Computed properties of HfIr6Sn (Amm2)

HfIr6Sn was built from HfRh6Sn (P4/mmm; itself a constructed crystal) by replacing Rh by Ir, then rearranging the Sn and Hf atoms into a pattern of space group Amm2.

Method
The geometry is from r2SCAN (VASP, 450 eV cutoff) under symmetry constraints. Values from PBEsol (GPAW) and the machine-learned potential PET-MAD-S 1.6 follow a separate relaxation.

Computing times, on virtual CPUs of a shared Intel Xeon server
Method | k-points | One run
r2SCAN (VASP) | 5×4×5 | not given
r2SCAN (GPAW) | 5×4×5 | 55 min on 8 CPUs
PBEsol (GPAW) | 5×4×5 | 8.5 min on 8 CPUs
TASK (VASP) | 5×4×5 | not given
PET-MAD-S 1.6 | n/a | under 1 s on 1 CPU
One run is the wall time to compute the 24-atom cell from scratch, at fixed geometry with those k-points, plus any analysis of its bands, orbitals and charges, which differs between methods.

The density of states is a broadened average over interpolated bands, and can be 20% or more from the value at the Fermi level itself. The k-mesh alone can make changes of about 3% in the density of states, so its trend here is hardly resolved.

Structure
Orthorhombic, Amm2 (No. 38), with a = 7.886 Å, b = 5.597 Å, c = 16.783 Å
Ir 2a (0, 0, 0.5006), 2a (0, 0, 0.8319), 2a (0, 0, 0.1672), 2b (1/2, 0, 0.5005), 2b (1/2, 0, 0.8324), 2b (1/2, 0, 0.1669), 8f (0.249, 0.249, 0.4162), 8f (0.249, 0.250, 0.2498), 8f (0.248, 0.251, 0.0843)
Sn 2b (1/2, 0, 0.0016), 2b (1/2, 0, 0.3331), 2a (0, 0, 0.9975)
Hf 2b (1/2, 0, 0.6654), 2a (0, 0, 0.3336), 2a (0, 0, 0.6680)

Stability
At 0 K, PET-MAD-S 1.6 finds no imaginary vibration in a supercell of 48 atoms. In r2SCAN another ordering, of space group Cmmm, lies 12 meV/atom lower.

Properties
Property | r2SCAN | PBEsol | PET-MAD-S 1.6
Formation energy (eV/atom) | −0.444 | −0.377 | −0.422
Volume per atom (Å³) | 15.43 | 15.18 | 15.38
Bulk modulus (GPa) | n/a | n/a | 255
Density of states within 0.4 eV of E_F (states/eV per atom) | 0.72 | 0.76 | n/a

It has no band gap in r2SCAN, and the states at the Fermi level are mainly Ir d.